Relaxed structures from a DFT study of OH adsorbed on Si(111), with one H on each top Si atom

They can include metastable forms and reference structures, such as a clean host or a free molecule. Learned potentials proposed many of the starting structures, and made any amorphous part.

A slab (H19OSi54, net moment 1 μB), relaxed in r2SCAN+rVV10 with the first 27 atoms held:
74
Lattice="11.531 0 0 -5.7655 9.9862 0 0 0 27" pbc="T T F"
H 1.922 1.11 5
H 5.766 1.11 5
H 9.609 1.11 5
H 0 4.438 5
H 3.844 4.438 5
H 7.687 4.438 5
H -1.922 7.767 5
H 1.922 7.767 5
H 5.766 7.767 5
Si 1.922 1.11 6.496
Si 5.766 1.11 6.496
Si 9.609 1.11 6.496
Si 0 4.438 6.496
Si 3.844 4.438 6.496
Si 7.687 4.438 6.496
Si -1.922 7.767 6.496
Si 1.922 7.767 6.496
Si 5.766 7.767 6.496
Si 0 0 7.28
Si 3.844 0 7.28
Si 7.687 0 7.28
Si -1.922 3.329 7.28
Si 1.922 3.329 7.28
Si 5.766 3.329 7.28
Si -3.844 6.657 7.28
Si 0 6.657 7.28
Si 3.844 6.657 7.28
Si 7.693 0.004 9.629
Si 11.525 0.004 9.63
Si -1.922 3.336 9.63
Si 1.916 3.335 9.626
Si 5.772 3.334 9.624
Si 0.016 6.65 9.642
Si 3.845 6.66 9.639
Si 7.676 6.651 9.639
Si -1.922 9.971 9.607
Si -0.002 2.224 10.418
Si 3.843 2.214 10.352
Si 7.69 2.223 10.418
Si 5.75 5.54 10.45
Si -1.92 5.555 10.42
Si -3.845 8.881 10.399
Si 0.001 8.882 10.397
Si 3.844 8.878 10.432
Si 1.944 5.539 10.461
Si 3.842 2.179 12.661
Si -3.834 8.91 12.741
Si -0.009 8.912 12.736
Si -0.009 2.235 12.77
Si 7.696 2.235 12.77
Si 5.763 5.546 12.814
Si -1.919 5.571 12.772
Si 1.919 5.552 12.831
Si 3.84 8.873 12.788
Si 1.933 1.147 13.505
Si 5.753 1.148 13.503
Si 9.61 1.111 13.534
Si 7.701 4.452 13.544
Si -1.92 7.801 13.515
Si 1.884 7.805 13.539
Si 5.798 7.796 13.524
Si -0.015 4.447 13.555
Si 3.841 4.926 14.044
H 3.911 3.598 14.732
H 1.982 1.15 15
H 5.706 1.148 14.998
H 9.611 1.123 15.03
H -0.04 4.429 15.05
H 7.718 4.438 15.041
H -1.918 7.81 15.011
H 5.867 7.846 15.016
H 1.807 7.877 15.025
O 3.741 6.013 15.312
H 4.372 5.903 16.028

A slab (H19OSi54, net moment 1 μB), relaxed in r2SCAN+rVV10 with the first 27 atoms held:
74
Lattice="11.531 0 0 -5.7655 9.9862 0 0 0 27" pbc="T T F"
H 1.922 1.11 5
H 5.766 1.11 5
H 9.609 1.11 5
H 0 4.438 5
H 3.844 4.438 5
H 7.687 4.438 5
H -1.922 7.767 5
H 1.922 7.767 5
H 5.766 7.767 5
Si 1.922 1.11 6.496
Si 5.766 1.11 6.496
Si 9.609 1.11 6.496
Si 0 4.438 6.496
Si 3.844 4.438 6.496
Si 7.687 4.438 6.496
Si -1.922 7.767 6.496
Si 1.922 7.767 6.496
Si 5.766 7.767 6.496
Si 0 0 7.28
Si 3.844 0 7.28
Si 7.687 0 7.28
Si -1.922 3.329 7.28
Si 1.922 3.329 7.28
Si 5.766 3.329 7.28
Si -3.844 6.657 7.28
Si 0 6.657 7.28
Si 3.844 6.657 7.28
Si 7.694 0.004 9.63
Si 11.526 0.004 9.629
Si -1.921 3.336 9.63
Si 1.916 3.333 9.624
Si 5.772 3.335 9.626
Si 7.673 6.65 9.641
Si 0.012 6.652 9.639
Si 3.844 6.66 9.639
Si -1.921 9.971 9.607
Si -0.002 2.223 10.418
Si 3.845 2.214 10.353
Si 7.691 2.224 10.418
Si 1.94 5.54 10.449
Si -1.922 5.555 10.42
Si -3.843 8.881 10.397
Si 0.002 8.882 10.4
Si 3.845 8.878 10.432
Si 5.746 5.54 10.461
Si 3.847 2.18 12.662
Si -3.831 8.911 12.736
Si -0.007 8.911 12.741
Si -0.007 2.234 12.77
Si 7.698 2.236 12.77
Si 1.928 5.544 12.813
Si -1.921 5.571 12.771
Si 5.773 5.555 12.831
Si 3.848 8.873 12.788
Si 1.936 1.147 13.503
Si 5.757 1.148 13.505
Si 9.61 1.111 13.534
Si -0.01 4.451 13.543
Si -1.92 7.801 13.515
Si 1.891 7.794 13.522
Si 5.805 7.806 13.541
Si 7.706 4.449 13.555
Si 3.849 4.927 14.041
H 3.792 3.595 14.724
H 1.984 1.148 14.998
H 9.611 1.123 15.03
H 5.708 1.15 15
H -0.026 4.437 15.04
H 7.732 4.43 15.05
H -1.921 7.81 15.011
H 1.823 7.843 15.014
H 5.883 7.879 15.027
O 3.949 6.014 15.31
H 3.311 5.908 16.021

A slab (H19OSi54, net moment 1 μB), relaxed in r2SCAN+rVV10 with the first 27 atoms held:
74
Lattice="11.531 0 0 -5.7655 9.9862 0 0 0 27" pbc="T T F"
H 1.922 1.11 5
H 5.766 1.11 5
H 9.609 1.11 5
H 0 4.438 5
H 3.844 4.438 5
H 7.687 4.438 5
H -1.922 7.767 5
H 1.922 7.767 5
H 5.766 7.767 5
Si 1.922 1.11 6.496
Si 5.766 1.11 6.496
Si 9.609 1.11 6.496
Si 0 4.438 6.496
Si 3.844 4.438 6.496
Si 7.687 4.438 6.496
Si -1.922 7.767 6.496
Si 1.922 7.767 6.496
Si 5.766 7.767 6.496
Si 0 0 7.28
Si 3.844 0 7.28
Si 7.687 0 7.28
Si -1.922 3.329 7.28
Si 1.922 3.329 7.28
Si 5.766 3.329 7.28
Si -3.844 6.657 7.28
Si 0 6.657 7.28
Si 3.844 6.657 7.28
Si 7.688 0 9.636
Si 1.922 3.317 9.611
Si 5.771 3.333 9.629
Si 9.605 3.333 9.629
Si -3.843 6.663 9.63
Si -0.004 6.658 9.624
Si 3.848 6.658 9.624
Si -1.909 9.98 9.639
Si 5.754 9.98 9.639
Si 0 2.224 10.401
Si 3.845 2.224 10.401
Si 7.688 2.219 10.426
Si 1.922 5.545 10.373
Si -1.923 5.552 10.42
Si 5.768 5.552 10.42
Si -3.843 8.883 10.42
Si 0.018 8.864 10.444
Si 3.828 8.864 10.445
Si 0.014 2.264 12.742
Si 3.833 2.264 12.742
Si 1.924 5.522 12.691
Si 7.688 2.215 12.781
Si -1.927 5.562 12.773
Si 5.773 5.564 12.772
Si -3.842 8.903 12.771
Si -0.005 8.88 12.805
Si 3.851 8.882 12.807
Si 1.924 1.147 13.517
Si 5.728 1.14 13.515
Si 9.648 1.142 13.517
Si 7.688 4.44 13.533
Si 0.014 4.482 13.521
Si 3.834 4.483 13.519
Si -1.934 7.779 13.548
Si 5.781 7.78 13.548
Si 1.922 8.299 14.035
H 1.924 1.154 15.013
H 5.694 1.159 15.009
H 9.683 1.162 15.011
H 7.688 4.446 15.029
H 0.04 4.456 15.013
H 3.808 4.456 15.012
O 1.921 6.963 15.04
H -1.949 7.769 15.044
H 5.797 7.769 15.044
H 1.923 9.414 15.046
H 1.924 7.182 15.978
